Relaxed point defects in Ag3InGa2Se6 (I-4)

Each is one defect in a periodic cell, named by the atoms that it adds and removes. Nearby atoms may have rearranged, and its site needn't be the most stable one. Unless it was free, the lattice is the bulk crystal's, which may come from another functional.

Br in place of one Se atom (Ag24BrGa16In8Se47, charge -1), relaxed in r2SCAN+rVV10:
96
Lattice="0 12.0545 0 12.0545 0 0 3.0136 3.0136 -16.8429" pbc="T T T"
Ag 8.959 3.043 -16.789
Ga 6.018 6.027 -16.831
Ga 12.107 6.02 -16.778
Ag 3.206 9.2 -16.839
Se 4.478 13.334 -15.557
Se 10.532 13.316 -15.556
Se 4.479 7.324 -15.482
Se 10.506 7.334 -15.521
Se 7.514 10.693 -15.496
Se 13.536 10.686 -15.506
Se 7.474 4.694 -15.423
Se 13.548 4.658 -15.396
Ga 2.959 12.047 -14.173
Ga 9.059 11.995 -14.168
Ag 5.83 3 -14.139
Ag 11.909 2.978 -14.139
Ga 2.996 6.015 -14.09
Ga 9.025 6.025 -14.122
Ag 5.974 9.022 -14.146
Ag 12.014 8.994 -14.148
Se 7.764 13.626 -12.96
Se 7.666 7.506 -12.781
Se 4.333 10.615 -12.812
Se 10.441 10.605 -12.76
Se 13.668 13.532 -12.823
Se 4.394 4.644 -12.687
Se 10.447 4.655 -12.733
Se 13.648 7.451 -12.746
Ag 5.924 12.366 -11.694
Ag 6.026 6.163 -11.257
Ag 12.04 12.137 -11.334
In 9.046 3.046 -11.239
In 2.949 3.05 -11.23
Ag 11.97 6.15 -11.172
In 2.972 9.048 -11.245
In 9.024 9.065 -11.196
Se 7.345 10.74 -10.101
Se 4.535 13.585 -9.858
Se 7.342 4.382 -9.828
Se 13.319 10.377 -9.825
Se 10.631 13.682 -9.757
Se 13.459 4.493 -9.731
Se 4.618 7.756 -9.709
Se 10.44 7.573 -9.591
Ga 5.892 9.513 -8.638
Ga 5.88 2.968 -8.455
Ag 8.947 12.047 -8.463
Ag 2.805 12.073 -8.54
Ga 12.073 3.022 -8.394
Ag 3.035 6.078 -8.266
Ga 11.99 8.974 -8.346
Ag 8.806 5.862 -8.162
Br 7.467 8.487 -7.181
Se 7.431 1.661 -7.073
Se 10.612 10.512 -7.07
Se 4.471 10.643 -7.08
Se 1.431 1.636 -7.023
Se 4.651 4.411 -7.043
Se 10.685 4.368 -6.983
Se 1.438 7.725 -6.936
In 6.998 5.566 -6.065
In 12.142 5.98 -5.568
In 12.11 12.029 -5.582
In 6.047 12.105 -5.59
Ag 3.03 3.102 -5.517
Ag 8.994 3.049 -5.37
Ag 3.4 8.94 -5.323
Ag 9.361 9.281 -5.141
Se 4.725 6.982 -4.352
Se 4.413 1.378 -4.063
Se 1.645 10.579 -4.123
Se 10.492 1.315 -4.047
Se 1.557 4.592 -3.968
Se 10.452 7.239 -4.047
Se 7.502 10.668 -3.967
Se 7.534 4.393 -3.677
Ag 5.727 8.862 -2.929
Ga 3.176 6.018 -2.84
Ag 12.011 8.991 -2.813
Ga 3.014 12.001 -2.722
Ga 9.05 12.003 -2.673
Ag 11.964 2.981 -2.619
Ga 9.03 5.869 -2.609
Ag 5.885 2.736 -2.398
Se 1.8 7.546 -1.5
Se 7.72 7.576 -1.477
Se 1.71 1.473 -1.36
Se 4.389 10.527 -1.373
Se 10.424 10.51 -1.357
Se 4.337 4.537 -1.275
Se 7.808 1.406 -1.21
Se 10.461 4.562 -1.161
Ag 6.102 6.112 -0.061
Ga 9.047 8.994 -0.056
Ag 12.03 0.055 0.001
Ga 3.034 9.021 -0.045

Br in place of one Se atom (Ag54BrGa36In18Se107, charge +1), relaxed in r2SCAN+rVV10:
216
Lattice="18.0818 0 0 0 18.0818 0 9.0409 9.0409 16.8429" pbc="T T T"
Ag 12.047 0.004 -0.001
Ag 0.006 6.03 0.012
Ag 6.036 6.028 0.004
Ag 12.051 6.03 0.003
Ag 0.002 12.056 -0.001
Ag 6.028 12.053 0.001
Ag 12.057 12.051 0.007
Ag 6.013 18.082 0.029
Se 4.509 1.722 1.346
Se 10.547 1.691 1.341
Se 16.574 1.683 1.325
Se 7.538 4.335 1.34
Se 13.557 4.338 1.349
Se 4.537 7.735 1.323
Se 10.55 7.718 1.344
Se 16.576 7.713 1.347
Se 1.501 10.365 1.343
Se 7.534 10.367 1.341
Se 13.559 10.359 1.347
Se 4.515 13.745 1.338
Se 10.551 13.747 1.338
Se 16.576 13.748 1.337
Se 1.491 16.403 1.335
Se 7.526 16.385 1.35
Se 13.549 16.387 1.335
Se 1.536 4.356 1.361
Ag 3.239 17.907 2.535
Ga 17.959 3.165 2.575
Ga 6.042 3.023 2.694
Ga 12.041 3.017 2.692
Ag 9.039 6.033 2.704
Ag 15.06 6.036 2.705
Ag 3.009 6.111 2.699
Ga 12.052 9.038 2.696
Ga 6.031 9.05 2.696
Ga 18.065 9.057 2.689
Ag 3.019 12.048 2.694
Ag 9.059 12.043 2.694
Ag 15.061 12.059 2.698
Ga 6.042 15.037 2.691
Ga 12.048 15.066 2.696
Ga 18.09 15.05 2.683
Ag 9.042 18.079 2.697
Ag 15.012 18.105 2.679
Se 4.657 4.504 4.003
Se 19.449 13.613 4.044
Se 16.687 16.53 4.002
Se 7.408 19.659 4.049
Se 10.666 4.451 4.054
Se 16.677 4.457 4.101
Se 7.411 7.61 4.053
Se 13.429 7.597 4.06
Se 19.449 7.626 4.06
Se 4.643 10.478 4.056
Se 10.678 10.475 4.059
Se 16.686 10.483 4.054
Se 7.42 13.605 4.05
Se 13.434 13.634 4.052
Se 4.682 16.446 4.112
Se 10.667 16.502 4.054
Se 13.414 19.657 4.059
Br 19.348 19.657 4.071
Ag 9.036 3.016 5.522
Ag 15.022 2.997 5.539
Ag 3.02 9.045 5.528
Ag 9.044 9.039 5.522
Ag 15.058 9.039 5.514
Ag 3.024 14.979 5.512
Ag 9.04 15.052 5.513
Ag 15.07 15.079 5.5
In 6.037 6.045 5.591
In 12.044 6.027 5.586
In 18.089 6.066 5.601
In 6.036 12.04 5.588
In 18.07 12.042 5.593
In 12.057 12.054 5.585
In 6.071 18.062 5.59
In 12.04 18.073 5.59
Ag 3.244 3.174 5.682
In 17.975 17.901 5.737
Se 16.475 13.48 7.047
Se 7.62 4.609 7.057
Se 13.649 4.615 7.063
Se 19.66 4.603 7.061
Se 4.412 7.432 7.063
Se 10.447 7.437 7.063
Se 16.465 7.445 7.066
Se 7.632 10.629 7.066
Se 13.663 10.645 7.057
Se 19.684 10.64 7.061
Se 4.445 13.448 7.08
Se 10.454 13.464 7.059
Se 19.739 16.619 7.065
Se 7.653 16.653 7.071
Se 13.667 16.672 7.051
Se 4.433 19.443 7.062
Se 10.447 19.496 7.058
Se 16.479 19.502 7.07
Ga 9.037 6.022 8.413
Ga 15.058 6.025 8.42
Ga 21.094 6.016 8.422
Ag 6.018 9.035 8.438
Ag 12.051 9.047 8.423
Ag 18.076 9.044 8.437
Ga 9.045 12.048 8.412
Ga 21.099 12.044 8.424
Ga 15.067 12.063 8.409
Ag 6.038 15.065 8.44
Ag 12.051 15.076 8.423
Ag 18.076 15.058 8.441
Ga 9.05 18.082 8.425
Ga 15.049 18.076 8.438
Ag 6.012 21.088 8.427
Ag 12.04 21.097 8.431
Ga 21.101 18.073 8.458
Ag 18.075 21.099 8.468
Se 7.626 7.427 9.779
Se 13.653 7.437 9.777
Se 19.679 7.424 9.775
Se 22.505 10.642 9.79
Se 10.457 10.65 9.782
Se 16.48 10.661 9.777
Se 7.636 13.453 9.782
Se 13.654 13.466 9.773
Se 19.687 13.456 9.784
Se 10.463 16.681 9.788
Se 16.481 16.678 9.782
Se 22.515 16.665 9.797
Se 7.627 19.488 9.776
Se 13.65 19.495 9.782
Se 19.682 19.481 9.789
Se 10.447 22.704 9.782
Se 16.473 22.708 9.788
Se 22.504 22.693 9.783
In 9.039 9.04 11.237
In 15.068 9.048 11.238
In 21.087 9.033 11.249
In 9.044 15.067 11.243
In 15.067 15.062 11.249
In 9.035 21.096 11.247
Ag 12.06 12.059 11.327
Ag 18.083 12.055 11.335
Ag 24.11 12.057 11.328
In 21.095 15.055 11.262
Ag 12.054 18.09 11.342
Ag 18.08 18.076 11.344
Ag 24.123 18.085 11.339
In 15.066 21.097 11.257
In 21.097 21.094 11.263
Ag 12.055 24.109 11.324
Ag 18.084 24.111 11.339
Ag 24.108 24.106 11.327
Se 10.609 7.657 12.774
Se 16.635 7.664 12.773
Se 22.662 7.653 12.78
Se 7.471 10.42 12.776
Se 13.502 10.429 12.78
Se 19.52 10.419 12.782
Se 10.619 13.69 12.777
Se 16.639 13.685 12.783
Se 22.675 13.682 12.789
Se 7.48 16.45 12.784
Se 19.53 16.448 12.786
Se 13.506 16.455 12.784
Se 10.606 19.719 12.783
Se 16.638 19.712 12.782
Se 22.67 19.708 12.785
Se 7.469 22.479 12.783
Se 13.496 22.486 12.783
Se 19.523 22.478 12.786
Ga 12.059 9.036 14.11
Ga 18.074 9.039 14.128
Ga 24.106 9.04 14.119
Ag 9.031 12.067 14.129
Ag 21.089 12.054 14.142
Ga 12.056 15.076 14.124
Ga 18.081 15.069 14.13
Ga 24.114 15.076 14.13
Ga 12.053 21.1 14.125
Ga 18.081 21.094 14.132
Ga 24.113 21.096 14.131
Ag 9.04 24.114 14.146
Ag 15.076 24.113 14.146
Ag 15.074 12.054 14.157
Ag 9.042 18.086 14.156
Ag 15.071 18.087 14.158
Ag 21.095 18.083 14.157
Ag 21.091 24.111 14.158
Se 10.724 10.541 15.467
Se 16.75 10.529 15.5
Se 22.783 10.537 15.485
Se 13.377 13.575 15.492
Se 19.405 13.568 15.488
Se 25.435 13.572 15.496
Se 10.729 16.564 15.491
Se 16.76 16.566 15.488
Se 22.787 16.565 15.493
Se 13.372 19.603 15.487
Se 19.405 19.598 15.492
Se 25.432 19.597 15.495
Se 10.731 22.601 15.491
Se 16.757 22.594 15.489
Se 22.786 22.592 15.491
Se 13.382 25.632 15.483
Se 19.399 25.626 15.489
Se 25.425 25.624 15.482
Ag 9.04 9.039 16.805
Ga 12.045 12.049 16.796
Ga 18.082 12.05 16.824
Ga 24.086 12.068 16.814
Ga 12.049 18.089 16.825
Ga 18.083 18.082 16.833
Ga 24.108 18.08 16.834
Ga 12.061 24.116 16.82
Ga 18.08 24.109 16.831
Ga 24.103 24.111 16.826
